Relaxed structures from a DFT study of the reaction O-H* + SiH2(NHtBu)2 → O-SiH2(NHtBu)* + tBuNH2 (first ligand exchange) on hydroxylated α-Al2O3(0001), with 15.3 bridging OH per nm²

They can include metastable forms and reference structures, such as a clean host or a free molecule. Learned potentials proposed many of the starting structures, and made any amorphous part.

A slab (Al49C4H32NO84Si), relaxed in r2SCAN+rVV10 with the first 35 atoms held:
171
Lattice="12.5758 0 0 -6.2879 10.891 0 0 0 27.5" pbc="T T F"
Al 0.001 0 6
Al 8.085 1.556 6
Al 3.594 3.112 6
Al -0.897 4.668 6
Al 7.187 6.224 6
Al 2.696 7.78 6
Al -1.796 9.335 6
O 11.002 0.59 6.137
O 1.299 1.069 6.137
O 3.871 1.453 6.137
O 6.511 2.146 6.137
O 9.383 2.625 6.137
O -0.621 3.009 6.137
O 2.019 3.702 6.137
O 4.892 4.181 6.137
O 7.464 4.565 6.137
O -2.472 5.258 6.137
O 0.401 5.737 6.137
O 2.972 6.121 6.137
O 5.612 6.814 6.137
O -4.091 7.293 6.137
O -1.519 7.677 6.137
O 1.121 8.369 6.137
O 3.994 8.848 6.137
O 6.565 9.233 6.137
O -3.37 9.925 6.137
O -0.498 10.404 6.137
O 2.074 10.789 6.137
Al 5.391 1.038 7.002
Al 0.899 2.594 7.002
Al 8.984 4.149 7.002
Al 4.492 5.705 7.002
Al 0.001 7.261 7.002
Al -4.491 8.817 7.002
Al 3.594 10.373 7.002
Al 2.695 0.519 7.28
Al 10.78 2.075 7.28
Al 6.289 3.631 7.281
Al 1.797 5.187 7.282
Al -2.694 6.742 7.28
Al 5.39 8.299 7.282
Al 0.899 9.855 7.28
O 4.276 0.065 8.279
O 6.79 0.559 8.278
O 9.598 0.933 8.279
O -0.215 1.621 8.278
O 2.299 2.115 8.277
O 5.107 2.488 8.279
O 7.868 3.177 8.28
O 10.381 3.672 8.275
O 0.617 4.046 8.279
O 3.376 4.735 8.284
O 5.889 5.226 8.276
O 8.699 5.601 8.278
O -1.113 6.289 8.28
O 1.4 6.784 8.279
O 4.204 7.154 8.285
O 6.97 7.845 8.279
O -3.092 8.339 8.277
O -0.282 8.712 8.279
O 2.478 9.401 8.28
O 4.992 9.894 8.278
O -4.774 10.269 8.278
Al -0.896 4.665 9.149
Al 7.185 6.221 9.149
Al -1.794 9.333 9.148
Al 0.002 0 9.151
Al 8.087 1.555 9.15
Al 3.595 3.11 9.15
Al 2.693 7.781 9.152
Al 5.39 1.036 9.61
Al 0.898 2.597 9.612
Al 8.982 4.15 9.609
Al 4.484 5.706 9.616
Al 0 7.261 9.612
Al -4.494 8.818 9.609
Al 3.593 10.373 9.611
O -0.627 3.233 10.45
O 8.363 0.119 10.465
O 11.187 0.48 10.467
O 1.114 0.967 10.466
O 3.872 1.673 10.463
O 6.697 2.031 10.467
O 9.197 2.52 10.464
O 2.21 3.585 10.468
O 4.71 4.074 10.465
O 7.464 4.788 10.462
O -2.287 5.145 10.464
O 0.221 5.641 10.472
O 2.955 6.337 10.487
O 5.799 6.701 10.462
O 8.298 7.188 10.462
O -1.522 7.9 10.461
O 1.306 8.255 10.474
O 3.807 8.741 10.461
O 6.566 9.46 10.461
O -3.187 9.814 10.466
O -0.682 10.298 10.465
Al 2.696 0.518 11.386
Al 10.781 2.078 11.381
Al 6.295 3.628 11.384
Al 1.795 5.167 11.416
Al -2.7 6.738 11.379
Al 5.399 8.302 11.384
Al 0.903 9.85 11.386
Al 12.555 0.026 11.724
Al 8.066 1.573 11.723
Al 3.581 3.124 11.719
Al -0.912 4.69 11.717
Al 7.162 6.244 11.721
Al 2.687 7.789 11.72
Al -1.821 9.355 11.715
O 0.62 4.217 12.541
O 4.243 7.323 12.534
O 6.944 0.436 12.612
H 4.826 0.597 12.646
O 9.608 1.104 12.569
O -0.418 1.553 12.624
O 2.457 1.999 12.617
H 0.329 2.177 12.634
O 5.123 2.647 12.564
O 7.665 3.095 12.628
O -2.04 3.561 12.61
O 3.191 4.643 12.63
O 6.043 5.108 12.61
H 3.936 5.267 12.635
O 8.704 5.766 12.566
O -1.325 6.219 12.617
H -0.613 6.878 12.603
O 6.772 7.769 12.623
O -2.946 8.224 12.604
H 7.529 8.379 12.646
O -0.28 8.873 12.566
O 2.274 9.309 12.63
O 5.14 9.785 12.604
O -4.767 10.44 12.568
O -2.215 10.874 12.628
H 8.42 3.708 12.651
O 1.604 6.686 12.718
H 3.031 9.919 12.666
H 7.34 0.152 13.439
H 2.864 1.696 13.432
H -1.627 3.259 13.423
H 6.446 4.823 13.434
H -2.559 7.942 13.437
H 5.511 9.491 13.439
H 9.771 1.373 13.472
H 5.297 2.907 13.468
H 0.792 4.47 13.475
H 8.872 6.029 13.47
H 4.387 7.505 13.462
H -0.145 9.148 13.473
H -4.606 10.699 13.474
Si 1.615 6.726 14.346
H 2.893 7.309 14.841
H 2.237 4.564 14.858
H 0.512 7.559 14.888
H -1.247 4.895 15.005
N 1.405 5.132 14.991
H 0.21 2.758 15.153
C -0.842 5.153 15.986
C 0.616 3.132 16.096
C 0.598 4.662 16.132
H -0.904 6.237 16.09
H 1.641 2.76 16.192
H -1.467 4.703 16.761
H 0.032 2.718 16.919
C 1.184 5.157 17.458
H 1.185 6.249 17.489
H 2.214 4.813 17.573
H 0.603 4.791 18.309

A slab (Al49C4H32NO84Si), relaxed in r2SCAN+rVV10 with the first 35 atoms held:
171
Lattice="12.5758 0 0 -6.2879 10.891 0 0 0 27.5" pbc="T T F"
Al 0.001 0 6
Al 8.085 1.556 6
Al 3.594 3.112 6
Al -0.897 4.668 6
Al 7.187 6.224 6
Al 2.696 7.78 6
Al -1.796 9.335 6
O 11.002 0.59 6.137
O 1.299 1.069 6.137
O 3.871 1.453 6.137
O 6.511 2.146 6.137
O 9.383 2.625 6.137
O -0.621 3.009 6.137
O 2.019 3.702 6.137
O 4.892 4.181 6.137
O 7.464 4.565 6.137
O -2.472 5.258 6.137
O 0.401 5.737 6.137
O 2.972 6.121 6.137
O 5.612 6.814 6.137
O -4.091 7.293 6.137
O -1.519 7.677 6.137
O 1.121 8.369 6.137
O 3.994 8.848 6.137
O 6.565 9.233 6.137
O -3.37 9.925 6.137
O -0.498 10.404 6.137
O 2.074 10.789 6.137
Al 5.391 1.038 7.002
Al 0.899 2.594 7.002
Al 8.984 4.149 7.002
Al 4.492 5.705 7.002
Al 0.001 7.261 7.002
Al -4.491 8.817 7.002
Al 3.594 10.373 7.002
Al 2.695 0.519 7.28
Al 10.78 2.075 7.28
Al 6.289 3.631 7.281
Al 1.797 5.187 7.282
Al -2.694 6.742 7.28
Al 5.39 8.299 7.282
Al 0.899 9.855 7.28
O 4.276 0.065 8.28
O 6.79 0.559 8.278
O 9.598 0.933 8.279
O -0.215 1.621 8.278
O 2.299 2.115 8.277
O 5.107 2.488 8.279
O 7.868 3.177 8.28
O 10.381 3.671 8.275
O 0.617 4.046 8.279
O 3.376 4.735 8.284
O 5.889 5.226 8.276
O 8.699 5.601 8.278
O -1.113 6.289 8.28
O 1.4 6.784 8.279
O 4.204 7.154 8.285
O 6.97 7.845 8.279
O -3.092 8.338 8.277
O -0.282 8.712 8.279
O 2.478 9.401 8.28
O 4.992 9.894 8.278
O -4.774 10.268 8.278
Al -0.897 4.666 9.149
Al 7.185 6.221 9.149
Al -1.794 9.333 9.148
Al 0.002 0.001 9.151
Al 8.087 1.555 9.151
Al 3.595 3.11 9.15
Al 2.693 7.781 9.151
Al 5.39 1.037 9.61
Al 0.898 2.597 9.612
Al 8.981 4.15 9.609
Al 4.484 5.706 9.617
Al 0 7.261 9.612
Al -4.494 8.818 9.609
Al 3.593 10.373 9.611
O 8.363 0.119 10.465
O 11.187 0.479 10.467
O 1.114 0.967 10.466
O 3.872 1.673 10.463
O 6.697 2.031 10.468
O 9.196 2.52 10.465
O -0.627 3.233 10.451
O 2.21 3.586 10.468
O 4.71 4.074 10.466
O 7.463 4.788 10.462
O -2.287 5.145 10.464
O 0.221 5.642 10.473
O 2.955 6.338 10.487
O 5.799 6.701 10.462
O 8.297 7.188 10.462
O -1.522 7.9 10.461
O 1.306 8.255 10.473
O 3.807 8.741 10.46
O 6.566 9.46 10.461
O -3.187 9.814 10.466
O -0.682 10.298 10.465
Al 2.696 0.518 11.386
Al 10.781 2.078 11.382
Al 6.295 3.628 11.385
Al 1.794 5.168 11.416
Al -2.701 6.738 11.379
Al 5.399 8.302 11.384
Al 0.903 9.85 11.385
Al 12.555 0.026 11.724
Al 8.065 1.573 11.723
Al 3.581 3.124 11.719
Al -0.912 4.69 11.717
Al 7.162 6.245 11.721
Al 2.687 7.79 11.719
Al -1.821 9.354 11.715
O 0.619 4.218 12.543
O 4.243 7.324 12.534
O 6.944 0.435 12.612
H 4.826 0.597 12.645
O 9.608 1.102 12.567
O -0.419 1.553 12.624
O 2.457 1.999 12.616
H 0.329 2.177 12.634
O 5.122 2.647 12.565
O 7.665 3.095 12.628
O -2.041 3.561 12.61
H 8.42 3.708 12.65
O 3.191 4.643 12.63
O 6.042 5.109 12.61
H 3.937 5.267 12.634
O 8.704 5.765 12.565
O -1.325 6.218 12.619
H -0.614 6.879 12.604
O 6.772 7.769 12.623
O -2.946 8.224 12.604
H 7.529 8.378 12.646
O -0.28 8.873 12.566
O 2.274 9.309 12.629
O 5.14 9.785 12.605
O -4.767 10.44 12.568
O -2.216 10.874 12.627
O 1.605 6.688 12.717
H 3.031 9.919 12.665
H 7.34 0.151 13.439
H 2.863 1.696 13.432
H -1.632 3.264 13.427
H 6.444 4.824 13.435
H -2.56 7.94 13.437
H 5.514 9.49 13.438
H 9.774 1.363 13.472
H 5.293 2.904 13.471
H 0.788 4.473 13.476
H 8.875 6.022 13.471
H 4.385 7.51 13.461
H -0.145 9.149 13.473
H -4.603 10.696 13.474
Si 1.617 6.735 14.344
H 2.245 4.573 14.843
H 2.891 7.328 14.837
H 0.51 7.562 14.887
H -1.228 4.897 15.045
N 1.416 5.14 14.991
H 0.234 2.763 15.188
C -0.813 5.16 16.02
C 0.656 3.144 16.121
C 0.631 4.674 16.148
H -0.876 6.244 16.123
H 1.685 2.778 16.199
H -1.428 4.711 16.803
H 0.089 2.732 16.958
C 1.235 5.18 17.462
H 1.23 6.272 17.486
H 2.269 4.843 17.563
H 0.67 4.816 18.324

A slab (Al49C4H32NO84Si), relaxed in r2SCAN+rVV10 with the first 35 atoms held:
171
Lattice="12.5758 0 0 -6.2879 10.891 0 0 0 27.5" pbc="T T F"
Al 0.001 0 6
Al 8.085 1.556 6
Al 3.594 3.112 6
Al -0.897 4.668 6
Al 7.187 6.224 6
Al 2.696 7.78 6
Al -1.796 9.335 6
O 11.002 0.59 6.137
O 1.299 1.069 6.137
O 3.871 1.453 6.137
O 6.511 2.146 6.137
O 9.383 2.625 6.137
O -0.621 3.009 6.137
O 2.019 3.702 6.137
O 4.892 4.181 6.137
O 7.464 4.565 6.137
O -2.472 5.258 6.137
O 0.401 5.737 6.137
O 2.972 6.121 6.137
O 5.612 6.814 6.137
O -4.091 7.293 6.137
O -1.519 7.677 6.137
O 1.121 8.369 6.137
O 3.994 8.848 6.137
O 6.565 9.233 6.137
O -3.37 9.925 6.137
O -0.498 10.404 6.137
O 2.074 10.789 6.137
Al 5.391 1.038 7.002
Al 0.899 2.594 7.002
Al 8.984 4.149 7.002
Al 4.492 5.705 7.002
Al 0.001 7.261 7.002
Al -4.491 8.817 7.002
Al 3.594 10.373 7.002
Al 2.696 0.519 7.28
Al 10.78 2.075 7.281
Al 6.289 3.631 7.28
Al 1.798 5.187 7.281
Al -2.694 6.743 7.28
Al 5.391 8.299 7.28
Al 0.899 9.855 7.28
O 4.276 0.065 8.279
O 6.79 0.559 8.279
O 9.598 0.933 8.28
O -0.215 1.623 8.28
O 2.298 2.116 8.277
O 5.107 2.489 8.278
O 7.869 3.176 8.281
O 10.382 3.67 8.277
O 0.616 4.047 8.28
O 3.377 4.735 8.283
O 5.89 5.226 8.275
O 8.7 5.6 8.278
O -1.111 6.287 8.28
O 1.4 6.782 8.278
O 4.205 7.154 8.283
O 6.97 7.845 8.278
O -3.094 8.339 8.275
O -0.281 8.711 8.278
O 2.479 9.402 8.278
O 4.993 9.895 8.277
O -4.774 10.269 8.277
Al 3.597 3.11 9.15
Al -0.897 4.666 9.148
Al 7.186 6.222 9.148
Al 2.693 7.783 9.148
Al 0.002 0.001 9.15
Al 8.085 1.554 9.154
Al -1.795 9.332 9.152
Al 5.389 1.035 9.613
Al 0.899 2.595 9.611
Al 8.98 4.148 9.609
Al 4.487 5.706 9.614
Al 0 7.265 9.613
Al -4.491 8.82 9.608
Al 3.591 10.376 9.612
O -1.533 7.893 10.446
O 8.362 0.118 10.47
O 11.187 0.48 10.468
O 1.114 0.967 10.466
O 3.871 1.676 10.463
O 6.697 2.033 10.468
O 9.198 2.52 10.468
O -0.623 3.236 10.459
O 2.207 3.589 10.467
O 4.708 4.077 10.465
O 7.464 4.787 10.463
O -2.287 5.144 10.464
O 0.224 5.641 10.481
O 2.959 6.341 10.483
O 5.802 6.701 10.458
O 8.296 7.187 10.46
O 1.317 8.257 10.466
O 3.812 8.743 10.46
O 6.567 9.46 10.46
O -3.187 9.813 10.467
O -0.686 10.295 10.463
Al 2.698 0.516 11.386
Al 10.783 2.076 11.386
Al 6.292 3.628 11.387
Al 1.805 5.176 11.405
Al -2.702 6.742 11.372
Al 5.403 8.302 11.379
Al 0.895 9.849 11.397
Al 12.556 0.023 11.724
Al 8.066 1.573 11.728
Al 3.576 3.126 11.719
Al -0.918 4.691 11.717
Al 7.163 6.243 11.718
Al 2.694 7.798 11.71
Al -1.814 9.355 11.725
H -0.6 6.875 12.549
O 4.246 7.322 12.524
O -0.273 8.889 12.525
O 6.928 0.447 12.593
O 9.61 1.104 12.572
O -0.418 1.548 12.626
O 2.446 2.001 12.609
H 0.342 2.154 12.639
O 5.115 2.658 12.571
O 7.665 3.097 12.63
O -2.036 3.563 12.615
H 8.418 3.713 12.65
O 0.625 4.223 12.553
O 3.171 4.644 12.626
O 6.044 5.112 12.612
O 8.707 5.768 12.565
O -1.318 6.225 12.61
O 6.773 7.768 12.622
O -2.949 8.225 12.601
H 7.53 8.379 12.643
O 2.288 9.31 12.642
O 5.141 9.782 12.604
O -4.768 10.437 12.567
O -2.224 10.877 12.627
H 4.828 0.586 12.655
H 3.917 5.267 12.655
O 1.601 6.7 12.715
H 3.041 9.927 12.659
H 2.846 1.713 13.433
H -1.63 3.269 13.434
H 6.45 4.824 13.434
H -2.581 7.956 13.445
H -0.007 8.703 13.444
H 5.518 9.483 13.434
H 7.219 0.149 13.456
H 9.77 1.372 13.476
H 5.267 2.943 13.472
H 0.807 4.402 13.477
H 8.864 6.04 13.469
H 4.424 7.454 13.454
H -4.6 10.693 13.473
Si 1.657 6.711 14.34
H 3.058 6.786 14.835
H 1.048 5.479 14.905
H -1.57 6.865 15
N 0.774 8.062 14.988
H 1.354 8.896 14.982
H -1.486 9.515 15.07
C -1.172 6.953 16.014
C -0.937 9.439 16.013
C -0.181 8.111 16.116
H -0.239 10.281 16.058
H -0.701 6 16.256
H -1.994 7.108 16.714
H -1.643 9.547 16.838
H 1.124 7.11 17.53
C 0.558 8.041 17.456
H 1.259 8.874 17.552
H -0.141 8.087 18.295

A slab (Al49C4H32NO84Si), relaxed in r2SCAN+rVV10 with the first 35 atoms held:
171
Lattice="12.5758 0 0 -6.2879 10.891 0 0 0 27.5" pbc="T T F"
Al 0.001 0 6
Al 8.085 1.556 6
Al 3.594 3.112 6
Al -0.897 4.668 6
Al 7.187 6.224 6
Al 2.696 7.78 6
Al -1.796 9.335 6
O 11.002 0.59 6.137
O 1.299 1.069 6.137
O 3.871 1.453 6.137
O 6.511 2.146 6.137
O 9.383 2.625 6.137
O -0.621 3.009 6.137
O 2.019 3.702 6.137
O 4.892 4.181 6.137
O 7.464 4.565 6.137
O -2.472 5.258 6.137
O 0.401 5.737 6.137
O 2.972 6.121 6.137
O 5.612 6.814 6.137
O -4.091 7.293 6.137
O -1.519 7.677 6.137
O 1.121 8.369 6.137
O 3.994 8.848 6.137
O 6.565 9.233 6.137
O -3.37 9.925 6.137
O -0.498 10.404 6.137
O 2.074 10.788 6.137
Al 5.39 1.038 7.002
Al 0.899 2.594 7.002
Al 8.984 4.149 7.002
Al 4.492 5.705 7.002
Al 0.001 7.261 7.002
Al -4.49 8.817 7.002
Al 3.594 10.373 7.002
Al 2.695 0.519 7.28
Al 10.78 2.075 7.281
Al 6.289 3.631 7.281
Al 1.798 5.187 7.282
Al -2.694 6.742 7.281
Al 5.39 8.299 7.282
Al 0.899 9.854 7.28
O 4.276 0.065 8.28
O 6.789 0.559 8.278
O 9.598 0.933 8.279
O -0.215 1.621 8.279
O 2.299 2.115 8.277
O 5.107 2.488 8.279
O 7.868 3.177 8.28
O 10.381 3.671 8.275
O 0.617 4.046 8.279
O 3.376 4.735 8.284
O 5.89 5.226 8.276
O 8.699 5.601 8.278
O -1.113 6.289 8.28
O 1.401 6.784 8.279
O 4.204 7.154 8.285
O 6.97 7.845 8.279
O -3.092 8.338 8.277
O -0.282 8.712 8.279
O 2.478 9.401 8.28
O 4.992 9.895 8.278
O -4.774 10.269 8.278
Al 7.185 6.221 9.149
Al -1.794 9.333 9.148
Al 0.003 0.001 9.151
Al 8.087 1.555 9.151
Al 3.595 3.11 9.15
Al -0.897 4.666 9.15
Al 2.693 7.782 9.152
Al 5.39 1.037 9.61
Al 0.898 2.597 9.612
Al 8.981 4.15 9.61
Al 4.484 5.706 9.617
Al 0 7.261 9.612
Al -4.493 8.818 9.609
Al 3.593 10.374 9.611
O 8.362 0.119 10.464
O 11.188 0.48 10.467
O 1.114 0.967 10.467
O 3.872 1.673 10.463
O 6.697 2.031 10.468
O 9.197 2.52 10.465
O -0.627 3.233 10.451
O 2.21 3.586 10.468
O 4.71 4.074 10.465
O 7.464 4.788 10.463
O -2.287 5.145 10.464
O 0.221 5.642 10.472
O 2.956 6.338 10.487
O 5.799 6.701 10.462
O 8.298 7.188 10.462
O -1.522 7.9 10.461
O 1.306 8.255 10.474
O 3.807 8.741 10.46
O 6.566 9.46 10.461
O -3.186 9.814 10.466
O -0.682 10.298 10.465
Al 2.696 0.518 11.386
Al 10.781 2.078 11.382
Al 6.295 3.628 11.386
Al 1.795 5.168 11.416
Al -2.7 6.738 11.38
Al 5.399 8.302 11.384
Al 0.903 9.851 11.385
Al 12.555 0.026 11.725
Al 8.065 1.574 11.723
Al 3.581 3.124 11.718
Al -0.912 4.69 11.718
Al 7.163 6.245 11.721
Al 2.688 7.79 11.719
Al -1.821 9.355 11.715
O 0.62 4.219 12.542
O 4.243 7.324 12.534
O 6.944 0.436 12.612
H 4.826 0.598 12.646
O 9.608 1.1 12.566
O -0.419 1.553 12.625
O 2.456 1.999 12.616
H 0.328 2.177 12.638
O 5.121 2.648 12.567
O 7.665 3.095 12.628
O -2.042 3.561 12.609
O 3.192 4.644 12.629
O 6.043 5.109 12.611
H 3.938 5.268 12.632
O 8.704 5.766 12.566
O -1.325 6.218 12.619
H -0.614 6.878 12.606
O 6.772 7.769 12.623
O -2.946 8.224 12.605
H 7.53 8.378 12.646
O -0.28 8.874 12.566
O 2.274 9.309 12.629
O 5.141 9.785 12.605
O -4.767 10.44 12.567
O -2.215 10.874 12.628
H 8.42 3.708 12.65
O 1.605 6.688 12.717
H 3.031 9.92 12.664
H 7.341 0.151 13.439
H 2.862 1.697 13.433
H -1.636 3.266 13.428
H 6.446 4.824 13.435
H -2.559 7.941 13.437
H 5.514 9.489 13.438
H 9.777 1.354 13.473
H 5.286 2.91 13.472
H 0.793 4.471 13.475
H 8.873 6.027 13.471
H 4.385 7.51 13.462
H -0.146 9.151 13.473
H -4.602 10.695 13.474
Si 1.618 6.731 14.344
H 2.261 4.571 14.827
H 2.889 7.331 14.837
H 0.506 7.55 14.89
N 1.43 5.132 14.985
H -1.214 4.858 15.052
H 0.27 2.743 15.174
C -0.795 5.126 16.024
C 0.696 3.124 16.106
C 0.655 4.653 16.142
H -0.867 6.21 16.124
H 1.73 2.77 16.172
H -1.4 4.673 16.812
H 0.141 2.7 16.945
C 1.259 5.158 17.456
H 1.246 6.25 17.483
H 2.296 4.829 17.553
H 0.7 4.788 18.319

A slab (Al49C4H32NO84Si), relaxed in r2SCAN+rVV10 with the first 35 atoms held:
171
Lattice="12.5758 0 0 -6.2879 10.891 0 0 0 27.5" pbc="T T F"
Al 0.001 0 6
Al 8.085 1.556 6
Al 3.594 3.112 6
Al -0.897 4.668 6
Al 7.187 6.224 6
Al 2.696 7.78 6
Al -1.796 9.335 6
O 11.002 0.59 6.137
O 1.299 1.069 6.137
O 3.871 1.453 6.137
O 6.511 2.146 6.137
O 9.383 2.625 6.137
O -0.621 3.009 6.137
O 2.019 3.702 6.137
O 4.892 4.181 6.137
O 7.464 4.565 6.137
O -2.472 5.258 6.137
O 0.401 5.737 6.137
O 2.972 6.121 6.137
O 5.612 6.814 6.137
O -4.091 7.293 6.137
O -1.519 7.677 6.137
O 1.121 8.369 6.137
O 3.994 8.848 6.137
O 6.565 9.233 6.137
O -3.37 9.925 6.137
O -0.498 10.404 6.137
O 2.074 10.789 6.137
Al 5.391 1.038 7.002
Al 0.899 2.594 7.002
Al 8.984 4.149 7.002
Al 4.492 5.705 7.002
Al 0.001 7.261 7.002
Al -4.491 8.817 7.002
Al 3.594 10.373 7.002
Al 2.695 0.518 7.282
Al 10.781 2.074 7.281
Al 6.289 3.63 7.279
Al 1.798 5.187 7.281
Al -2.694 6.743 7.279
Al 5.39 8.3 7.282
Al 0.9 9.855 7.28
O 4.277 0.066 8.279
O 6.789 0.56 8.277
O 9.598 0.934 8.278
O -0.216 1.623 8.282
O 2.296 2.12 8.284
O 5.108 2.491 8.278
O 7.87 3.177 8.279
O 10.383 3.67 8.279
O 0.617 4.044 8.283
O 3.376 4.73 8.281
O 5.887 5.223 8.28
O 8.698 5.599 8.275
O -1.114 6.289 8.278
O 1.4 6.78 8.278
O 4.204 7.151 8.282
O 6.97 7.845 8.277
O -3.091 8.339 8.275
O -0.282 8.712 8.277
O 2.479 9.401 8.277
O 4.993 9.895 8.277
O -4.774 10.269 8.278
Al 3.599 3.11 9.144
Al -0.896 4.667 9.145
Al 7.184 6.223 9.146
Al -1.793 9.334 9.148
Al 0.002 -0.001 9.157
Al 8.088 1.554 9.151
Al 2.694 7.781 9.154
Al 5.391 1.037 9.611
Al 0.898 2.593 9.618
Al 8.978 4.149 9.608
Al 4.486 5.707 9.615
Al 0.003 7.263 9.609
Al -4.495 8.821 9.61
Al 3.593 10.371 9.613
O 3.864 1.675 10.45
O 8.362 0.123 10.462
O 11.184 0.478 10.471
O 1.108 0.96 10.463
O 6.696 2.038 10.465
O 9.197 2.522 10.467
O -0.619 3.232 10.474
O 2.197 3.61 10.496
O 4.69 4.077 10.481
O 7.463 4.791 10.459
O -2.292 5.146 10.461
O 0.207 5.63 10.465
O 2.965 6.315 10.479
O 5.8 6.703 10.461
O 8.309 7.187 10.453
O -1.515 7.9 10.461
O 1.313 8.253 10.457
O 3.807 8.736 10.455
O 6.563 9.457 10.462
O -3.182 9.81 10.465
O -0.678 10.3 10.466
Al 2.692 0.506 11.392
Al 10.778 2.066 11.39
Al 6.289 3.644 11.387
Al 1.771 5.189 11.402
Al -2.69 6.746 11.379
Al 5.392 8.299 11.406
Al 0.914 9.843 11.383
Al 12.55 0.007 11.736
Al 8.059 1.581 11.722
Al 3.574 3.108 11.705
Al -0.944 4.683 11.707
Al 7.189 6.259 11.708
Al 2.71 7.786 11.725
Al -1.809 9.356 11.718
O 2.425 1.978 12.546
O 5.122 2.661 12.542
O 6.945 0.44 12.622
H 4.822 0.596 12.634
O 9.598 1.107 12.572
O -0.421 1.539 12.635
H 0.344 2.137 12.644
O 7.648 3.105 12.63
O 10.521 3.552 12.611
O 0.575 4.259 12.641
O 6.026 5.153 12.574
O 8.715 5.765 12.561
O -1.319 6.214 12.62
H 4.513 6.44 12.64
O 1.546 6.672 12.577
H -0.576 6.841 12.616
O 4.237 7.368 12.606
O 6.791 7.774 12.606
O -2.935 8.223 12.603
H 7.531 8.403 12.635
O -0.27 8.875 12.568
O 2.281 9.31 12.614
O 5.116 9.777 12.587
O -4.768 10.421 12.568
O -2.215 10.869 12.628
H 8.398 3.722 12.666
O 3.157 4.574 12.749
H 3.047 9.908 12.654
H 7.377 0.141 13.426
H -1.634 3.265 13.425
H -2.543 7.937 13.432
H 5.365 9.412 13.439
H 9.761 1.373 13.476
H 2.721 1.868 13.46
H 5.388 2.691 13.46
H 0.563 4.766 13.457
H 6.324 4.903 13.451
H 8.866 6.041 13.465
H 1.807 6.547 13.494
H -0.112 9.162 13.467
H -4.593 10.679 13.472
Si 3.269 4.581 14.365
H 4.616 4.945 14.86
H 2.311 5.611 14.88
H 5.042 1.395 15.073
H 1.891 2.858 15.102
N 2.886 3.054 15.096
H 2.88 0.445 15.669
H 5.56 3 15.654
C 5 2.098 15.91
C 3.545 2.419 16.258
C 2.811 1.108 16.536
H 1.755 1.292 16.756
H 5.498 1.637 16.765
H 4.011 4.262 17.307
H 3.248 0.595 17.394
C 3.485 3.323 17.493
H 2.448 3.559 17.742
H 3.946 2.843 18.36
